Relaxed structures from a DFT study of CH2CHCHC adsorbed on Rh(111)

They can include metastable forms and reference structures, such as a clean host or a free molecule. Learned potentials proposed many of the starting structures, and made any amorphous part.

A slab (C4H4Rh64), relaxed in rev-vdW-DF2 with the first 32 atoms held:
72
Lattice="10.7803 0 0 -5.3901 9.336 0 0 0 25" pbc="T T F"
Rh 0 1.556 6
Rh 2.695 1.556 6
Rh 5.39 1.556 6
Rh 8.085 1.556 6
Rh -1.347 3.89 6
Rh 1.347 3.89 6
Rh 4.043 3.89 6
Rh 6.738 3.89 6
Rh -2.695 6.224 6
Rh 0 6.224 6
Rh 2.695 6.224 6
Rh 5.39 6.224 6
Rh -4.043 8.558 6
Rh -1.348 8.558 6
Rh 1.348 8.558 6
Rh 4.043 8.558 6
Rh 1.347 0.778 8.2
Rh 4.043 0.778 8.2
Rh 6.738 0.778 8.2
Rh 9.433 0.778 8.2
Rh 0 3.112 8.2
Rh 2.695 3.112 8.2
Rh 5.39 3.112 8.2
Rh 8.085 3.112 8.2
Rh -1.347 5.446 8.2
Rh 1.347 5.446 8.2
Rh 4.043 5.446 8.2
Rh 6.738 5.446 8.2
Rh -2.695 7.78 8.2
Rh 0 7.78 8.2
Rh 2.695 7.78 8.2
Rh 5.39 7.78 8.2
Rh -2.696 4.68 10.347
Rh 5.386 0.006 10.359
Rh 8.089 0.001 10.363
Rh 10.775 0.003 10.367
Rh 1.336 2.341 10.364
Rh 4.04 2.344 10.363
Rh 6.735 2.346 10.374
Rh -1.358 2.354 10.373
Rh -0.014 4.672 10.368
Rh 2.69 4.672 10.368
Rh 5.39 4.679 10.38
Rh -1.34 7 10.354
Rh 1.349 7.002 10.363
Rh 4.064 6.989 10.4
Rh 6.73 6.99 10.376
Rh -2.704 9.335 10.364
Rh 5.369 1.546 12.526
Rh 8.073 1.527 12.523
Rh -0.019 1.576 12.54
Rh 2.68 1.562 12.53
Rh 1.317 3.895 12.543
Rh 3.987 3.882 12.524
Rh 2.671 6.231 12.536
Rh 0.026 6.253 12.526
Rh -4.048 8.588 12.521
Rh -1.354 8.571 12.532
Rh 1.337 8.568 12.529
Rh 4.026 8.575 12.531
Rh 6.675 3.857 12.551
Rh -2.682 6.302 12.568
Rh -1.34 3.886 12.675
Rh 5.354 6.248 12.769
C -2.731 4.765 13.775
C 6.947 4.433 14.624
C 5.795 5.326 14.798
C 5.808 6.745 14.813
H -4.016 7.271 14.906
H 4.907 4.827 15.201
H 6.998 3.55 15.271
H 4.953 7.259 15.262

A slab (C4H4Rh64), relaxed in rev-vdW-DF2 with the first 32 atoms held:
72
Lattice="10.7803 0 0 -5.3901 9.336 0 0 0 25" pbc="T T F"
Rh 0 1.556 6
Rh 2.695 1.556 6
Rh 5.39 1.556 6
Rh 8.085 1.556 6
Rh -1.347 3.89 6
Rh 1.347 3.89 6
Rh 4.043 3.89 6
Rh 6.738 3.89 6
Rh -2.695 6.224 6
Rh 0 6.224 6
Rh 2.695 6.224 6
Rh 5.39 6.224 6
Rh -4.043 8.558 6
Rh -1.348 8.558 6
Rh 1.348 8.558 6
Rh 4.043 8.558 6
Rh 1.347 0.778 8.2
Rh 4.043 0.778 8.2
Rh 6.738 0.778 8.2
Rh 9.433 0.778 8.2
Rh 0 3.112 8.2
Rh 2.695 3.112 8.2
Rh 5.39 3.112 8.2
Rh 8.085 3.112 8.2
Rh -1.347 5.446 8.2
Rh 1.347 5.446 8.2
Rh 4.043 5.446 8.2
Rh 6.738 5.446 8.2
Rh -2.695 7.78 8.2
Rh 0 7.78 8.2
Rh 2.695 7.78 8.2
Rh 5.39 7.78 8.2
Rh 8.081 0.007 10.347
Rh 2.691 0.003 10.364
Rh 5.39 0.013 10.38
Rh 10.766 0.002 10.367
Rh -1.344 2.329 10.354
Rh 1.35 2.332 10.364
Rh 4.056 2.326 10.39
Rh 6.721 2.318 10.383
Rh -0.004 4.676 10.361
Rh 2.696 4.672 10.364
Rh 5.384 4.667 10.37
Rh 8.076 4.662 10.362
Rh -1.351 7.01 10.363
Rh 1.345 7.018 10.383
Rh 4.032 7.018 10.372
Rh 6.728 7.006 10.362
Rh 0.024 1.581 12.523
Rh 2.661 1.566 12.527
Rh -1.353 3.901 12.534
Rh 1.337 3.9 12.529
Rh 4.036 3.904 12.534
Rh 6.727 3.911 12.529
Rh -2.71 6.221 12.53
Rh -0.019 6.215 12.529
Rh 2.684 6.195 12.527
Rh 5.378 6.234 12.539
Rh -1.394 8.533 12.516
Rh -4.067 8.559 12.539
Rh 8.102 1.636 12.555
Rh 1.287 8.544 12.585
Rh 4.068 8.539 12.66
Rh 5.334 1.558 12.787
C 8.109 0.08 13.771
C 1.588 9.287 14.625
C 6.153 1.182 14.771
C 4.742 1.175 14.858
H 4.211 0.221 14.953
H 6.693 2.087 15.071
H 4.224 2.039 15.28
H 1.476 8.464 15.342

A slab (C4H4Rh64), relaxed in rev-vdW-DF2 with the first 32 atoms held:
72
Lattice="10.7803 0 0 -5.3901 9.336 0 0 0 25" pbc="T T F"
Rh 0 1.556 6
Rh 2.695 1.556 6
Rh 5.39 1.556 6
Rh 8.085 1.556 6
Rh -1.347 3.89 6
Rh 1.347 3.89 6
Rh 4.043 3.89 6
Rh 6.738 3.89 6
Rh -2.695 6.224 6
Rh 0 6.224 6
Rh 2.695 6.224 6
Rh 5.39 6.224 6
Rh -4.043 8.558 6
Rh -1.348 8.558 6
Rh 1.348 8.558 6
Rh 4.043 8.558 6
Rh 1.347 0.778 8.2
Rh 4.043 0.778 8.2
Rh 6.738 0.778 8.2
Rh 9.433 0.778 8.2
Rh 0 3.112 8.2
Rh 2.695 3.112 8.2
Rh 5.39 3.112 8.2
Rh 8.085 3.112 8.2
Rh -1.347 5.446 8.2
Rh 1.347 5.446 8.2
Rh 4.043 5.446 8.2
Rh 6.738 5.446 8.2
Rh -2.695 7.78 8.2
Rh 0 7.78 8.2
Rh 2.695 7.78 8.2
Rh 5.39 7.78 8.2
Rh -0.012 9.332 10.345
Rh 0.001 0.008 10.361
Rh 2.693 0.026 10.391
Rh 8.078 0.005 10.362
Rh -1.345 2.34 10.367
Rh 1.363 2.332 10.388
Rh 4.038 2.33 10.369
Rh 6.73 2.34 10.365
Rh -0.003 4.665 10.366
Rh 2.691 4.666 10.369
Rh 5.388 4.664 10.375
Rh 8.071 4.666 10.373
Rh -1.362 7.012 10.37
Rh 1.337 7.001 10.361
Rh 4.038 6.999 10.362
Rh 6.732 7.008 10.367
Rh 8.131 1.537 12.533
Rh -0.008 1.561 12.533
Rh -1.383 3.898 12.537
Rh 1.3 3.919 12.52
Rh -2.721 6.215 12.531
Rh -0.022 6.233 12.528
Rh 2.672 6.252 12.526
Rh 5.378 6.274 12.533
Rh -4.053 8.563 12.524
Rh -1.344 8.555 12.521
Rh 1.339 8.565 12.526
Rh 4.036 8.561 12.524
Rh 5.447 1.525 12.579
Rh 3.979 3.95 12.579
Rh 6.738 3.891 12.697
Rh 2.681 1.562 12.756
C 5.35 3.03 13.824
C 4.237 3.355 14.65
C 3.119 1.027 14.801
C 3.089 2.447 14.803
H 4.081 0.512 14.902
H 2.266 0.496 15.231
H 2.192 2.929 15.208
H 4.271 4.232 15.307

A slab (C4H4Rh64), relaxed in rev-vdW-DF2 with the first 32 atoms held:
72
Lattice="10.7803 0 0 -5.3901 9.336 0 0 0 25" pbc="T T F"
Rh 0 1.556 6
Rh 2.695 1.556 6
Rh 5.39 1.556 6
Rh 8.085 1.556 6
Rh -1.347 3.89 6
Rh 1.347 3.89 6
Rh 4.043 3.89 6
Rh 6.738 3.89 6
Rh -2.695 6.224 6
Rh 0 6.224 6
Rh 2.695 6.224 6
Rh 5.39 6.224 6
Rh -4.043 8.558 6
Rh -1.348 8.558 6
Rh 1.348 8.558 6
Rh 4.043 8.558 6
Rh 1.347 0.778 8.2
Rh 4.043 0.778 8.2
Rh 6.738 0.778 8.2
Rh 9.433 0.778 8.2
Rh 0 3.112 8.2
Rh 2.695 3.112 8.2
Rh 5.39 3.112 8.2
Rh 8.085 3.112 8.2
Rh -1.347 5.446 8.2
Rh 1.347 5.446 8.2
Rh 4.043 5.446 8.2
Rh 6.738 5.446 8.2
Rh -2.695 7.78 8.2
Rh 0 7.78 8.2
Rh 2.695 7.78 8.2
Rh 5.39 7.78 8.2
Rh 0.007 0.004 10.361
Rh 2.689 0.01 10.358
Rh 5.389 0.005 10.359
Rh -1.343 2.328 10.377
Rh 1.342 2.325 10.376
Rh 4.038 2.343 10.36
Rh 6.743 2.343 10.359
Rh -2.7 4.678 10.383
Rh -0.006 4.668 10.364
Rh 2.687 4.67 10.364
Rh 5.386 4.689 10.377
Rh -1.362 7.002 10.372
Rh 1.345 7.004 10.363
Rh 4.049 6.999 10.368
Rh 6.724 7.006 10.369
Rh 2.708 9.331 10.376
Rh 2.729 1.589 12.527
Rh 5.386 1.569 12.524
Rh 8.038 1.583 12.527
Rh -1.35 3.888 12.538
Rh 1.326 3.879 12.538
Rh 4.029 3.9 12.527
Rh 6.721 3.89 12.525
Rh 0 6.221 12.529
Rh 2.652 6.205 12.528
Rh -1.305 8.583 12.52
Rh 1.326 8.565 12.53
Rh -2.698 6.212 12.594
Rh -3.941 8.533 12.625
Rh 3.976 8.523 12.568
Rh -0.016 1.578 12.666
Rh 5.333 6.21 12.661
C 5.393 9.306 13.77
C -3.72 7.263 14.441
H -3.093 6.351 14.645
C 5.61 7.051 14.644
C 4.83 8.302 14.618
H -3.258 8.106 14.981
H 5.268 6.246 15.31
H 4.037 8.495 15.347

A slab (C4H4Rh64), relaxed in rev-vdW-DF2 with the first 32 atoms held:
72
Lattice="10.7803 0 0 -5.3901 9.336 0 0 0 25" pbc="T T F"
Rh 0 1.556 6
Rh 2.695 1.556 6
Rh 5.39 1.556 6
Rh 8.085 1.556 6
Rh -1.347 3.89 6
Rh 1.347 3.89 6
Rh 4.043 3.89 6
Rh 6.738 3.89 6
Rh -2.695 6.224 6
Rh 0 6.224 6
Rh 2.695 6.224 6
Rh 5.39 6.224 6
Rh -4.043 8.558 6
Rh -1.348 8.558 6
Rh 1.348 8.558 6
Rh 4.043 8.558 6
Rh 1.347 0.778 8.2
Rh 4.043 0.778 8.2
Rh 6.738 0.778 8.2
Rh 9.433 0.778 8.2
Rh 0 3.112 8.2
Rh 2.695 3.112 8.2
Rh 5.39 3.112 8.2
Rh 8.085 3.112 8.2
Rh -1.347 5.446 8.2
Rh 1.347 5.446 8.2
Rh 4.043 5.446 8.2
Rh 6.738 5.446 8.2
Rh -2.695 7.78 8.2
Rh 0 7.78 8.2
Rh 2.695 7.78 8.2
Rh 5.39 7.78 8.2
Rh 5.379 0.003 10.363
Rh 8.088 0.002 10.361
Rh -1.348 2.335 10.37
Rh 1.343 2.333 10.361
Rh 4.032 2.337 10.368
Rh 6.733 2.342 10.359
Rh -0.008 4.674 10.362
Rh 2.693 4.674 10.364
Rh 5.396 4.678 10.369
Rh 8.074 4.679 10.363
Rh -4.048 7.012 10.371
Rh -1.36 7.013 10.358
Rh 1.343 7.007 10.368
Rh 4.047 7.015 10.359
Rh -5.383 9.327 10.384
Rh -2.71 9.326 10.387
Rh -0.025 1.58 12.529
Rh 2.703 1.577 12.527
Rh 5.387 1.562 12.527
Rh 8.071 1.564 12.528
Rh -1.356 3.901 12.536
Rh 1.341 3.904 12.525
Rh 4.036 3.904 12.535
Rh 6.732 3.858 12.528
Rh -0.007 6.23 12.535
Rh 2.691 6.226 12.533
Rh -1.313 8.577 12.529
Rh 1.338 8.562 12.53
Rh 3.986 8.582 12.529
Rh -2.654 6.201 12.601
Rh 5.345 6.209 12.601
Rh -4.053 8.626 12.749
C 6.742 6.914 13.806
C 1.309 0.048 14.74
H 0.418 0.695 14.884
H 2.188 0.711 14.891
C 6.728 6.998 15.245
C -4.075 8.264 15.715
H 6.737 6.099 15.866
H -4.086 8.485 16.789
